Relaxed crystal structures

GaGe2Bi (I-42d), relaxed in r2SCAN+rVV10:
{"group": "I-42d", "cell": {"a": 5.993, "c": 12.093}, "sites": [["Ga", "4a", 0, 0, 0], ["Ge", "8d", 0.2079, 0.25, 0.125], ["Bi", "4b", 0, 0, 0.5]]}

CsNb3Ge5 (P6/mmm), relaxed in r2SCAN+rVV10:
{"group": "P6/mmm", "cell": {"a": 5.747, "c": 6.656}, "sites": [["Cs", "1a", 0, 0, 0], ["Nb", "3g", 0.5, 0, 0.5], ["Ge", "1b", 0, 0, 0.5], ["Ge", "4h", "1/3", "2/3", 0.1875]]}

CsNb3GeAs4 (P6/mmm), no spin, relaxed in r2SCAN+rVV10:
{"group": "P6/mmm", "cell": {"a": 5.681, "c": 8.079}, "sites": [["Cs", "1a", 0, 0, 0], ["Nb", "3g", 0.5, 0, 0.5], ["Ge", "1b", 0, 0, 0.5], ["As", "4h", "1/3", "2/3", 0.2444]]}

Cs2PtGe3 (P-62m), relaxed in r2SCAN+rVV10:
{"group": "P-62m", "cell": {"a": 7.359, "c": 4.15}, "sites": [["Cs", "2c", "1/3", "2/3", 0], ["Pt", "1a", 0, 0, 0], ["Ge", "3g", 0.2051, 0, 0.5]]}

Cs2PtGe3 (P63/mcm), no spin, relaxed in r2SCAN+rVV10:
{"group": "P6_3/mcm", "cell": {"a": 7.354, "c": 8.27}, "sites": [["Cs", "4d", "1/3", "2/3", 0], ["Pt", "2b", 0, 0, 0], ["Ge", "6g", 0.205, 0, 0.25]]}

Cs2PtGe2 (Cmcm), relaxed in r2SCAN+rVV10:
{"group": "Cmcm", "cell": {"a": 6.548, "b": 16.101, "c": 6.993}, "sites": [["Cs", "4c", 0, 0.4218, 0.25], ["Cs", "4c", 0, 0.7204, 0.25], ["Pt", "4c", 0, 0.9611, 0.25], ["Ge", "8f", 0, 0.098, 0.0767]]}

Cs2PtGe2 (C2/c), no spin, relaxed in r2SCAN+rVV10:
{"group": "C2/c", "cell": {"a": 11.245, "b": 8.4, "c": 7.145, "beta": 103.72}, "sites": [["Cs", "8f", 0.1905, 0.0551, 0.3238], ["Pt", "4e", 0, 0.4202, 0.25], ["Ge", "8f", 0.0202, 0.322, 0.9302]]}

Cs2PtGe2 (P-1), relaxed in r2SCAN+rVV10:
{"group": "P-1", "cell": {"a": 6.695, "b": 6.971, "c": 7.101, "alpha": 76.8, "beta": 84.21, "gamma": 82.4}, "sites": [["Cs", "2i", 0.1616, 0.2454, 0.1015], ["Cs", "2i", 0.3362, 0.882, 0.7117], ["Pt", "2i", 0.3052, 0.4316, 0.5622], ["Ge", "2i", 0.0283, 0.6879, 0.3936], ["Ge", "2i", 0.3993, 0.6487, 0.2419]]}

Rb2PtGe2 (P-1), relaxed in r2SCAN+rVV10:
{"group": "P-1", "cell": {"a": 6.669, "b": 6.653, "c": 6.809, "alpha": 76.67, "beta": 82.7, "gamma": 82.59}, "sites": [["Rb", "2i", 0.1604, 0.2416, 0.1176], ["Rb", "2i", 0.3354, 0.8796, 0.7126], ["Pt", "2i", 0.3008, 0.4301, 0.5643], ["Ge", "2i", 0.0344, 0.6981, 0.3787], ["Ge", "2i", 0.4118, 0.6479, 0.2259]]}

CsRbPtGe2 (P-1), relaxed in r2SCAN+rVV10:
{"group": "P-1", "cell": {"a": 6.655, "b": 6.744, "c": 7.099, "alpha": 76.05, "beta": 85.19, "gamma": 82.04}, "sites": [["Cs", "2i", 0.1571, 0.2362, 0.1014], ["Rb", "2i", 0.3408, 0.8728, 0.7034], ["Pt", "2i", 0.3086, 0.4237, 0.561], ["Ge", "2i", 0.0259, 0.6953, 0.3976], ["Ge", "2i", 0.3946, 0.6566, 0.2387]]}

CsRbPdGe2 (P-1), relaxed in r2SCAN+rVV10:
{"group": "P-1", "cell": {"a": 6.691, "b": 6.729, "c": 7.166, "alpha": 77.32, "beta": 85.04, "gamma": 82.87}, "sites": [["Cs", "2i", 0.1686, 0.2391, 0.0979], ["Rb", "2i", 0.3317, 0.8703, 0.7043], ["Pd", "2i", 0.313, 0.4221, 0.5585], ["Ge", "2i", 0.0345, 0.6725, 0.3744], ["Ge", "2i", 0.3856, 0.6792, 0.2472]]}

CsRbPdGe2 (P-1), relaxed in PBEsol:
{"group": "P-1", "cell": {"a": 6.695, "b": 6.706, "c": 7.179, "alpha": 76.92, "beta": 85.37, "gamma": 82.86}, "sites": [["Cs", "2i", 0.178, 0.2409, 0.0936], ["Rb", "2i", 0.3233, 0.8701, 0.7], ["Pd", "2i", 0.3139, 0.4211, 0.5558], ["Ge", "2i", 0.0327, 0.672, 0.3732], ["Ge", "2i", 0.3873, 0.678, 0.247]]}

Ba2RuGe3 (P-62m), relaxed in r2SCAN+rVV10:
{"group": "P-62m", "cell": {"a": 6.55, "c": 4.208}, "sites": [["Ba", "2c", "1/3", "2/3", 0], ["Ru", "1a", 0, 0, 0], ["Ge", "3g", 0.225, 0, 0.5]]}

Ba2PtGe3 (P-62m), no spin, relaxed in r2SCAN+rVV10:
{"group": "P-62m", "cell": {"a": 6.627, "c": 4.2}, "sites": [["Ba", "2c", "1/3", "2/3", 0], ["Pt", "1a", 0, 0, 0], ["Ge", "3g", 0.2272, 0, 0.5]]}

CsRbPdGe2 (C2), relaxed in r2SCAN+rVV10:
{"group": "C2", "cell": {"a": 11.073, "b": 8.272, "c": 7.089, "beta": 104.48}, "sites": [["Cs", "4c", 0.1925, 0.0551, 0.0732], ["Rb", "4c", 0.1915, 0.955, 0.5726], ["Pd", "2a", 0, 0.423, 0], ["Pd", "2b", 0, 0.5932, 0.5], ["Ge", "4c", 0.0083, 0.3211, 0.6707], ["Ge", "4c", 0.0182, 0.6908, 0.1753]]}

CsRbPdGe2 (P42/mcm), relaxed in r2SCAN+rVV10:
{"group": "P4_2/mcm", "cell": {"a": 9.164, "c": 8.421}, "sites": [["Cs", "4e", 0, 0.5, 0.25], ["Rb", "4i", 0.3594, 0.3594, 0], ["Pd", "4j", 0.1038, 0.1038, 0.5], ["Ge", "8o", 0.1311, 0.1311, 0.1913]]}

CsRbPdGe2 (Pmma), relaxed in r2SCAN+rVV10:
{"group": "Pmma", "cell": {"a": 6.144, "b": 4.401, "c": 12.305}, "sites": [["Cs", "2e", 0.25, 0, 0.0928], ["Rb", "2e", 0.25, 0, 0.4084], ["Pd", "2e", 0.25, 0, 0.7365], ["Ge", "2f", 0.25, 0.5, 0.6424], ["Ge", "2f", 0.25, 0.5, 0.8372]]}
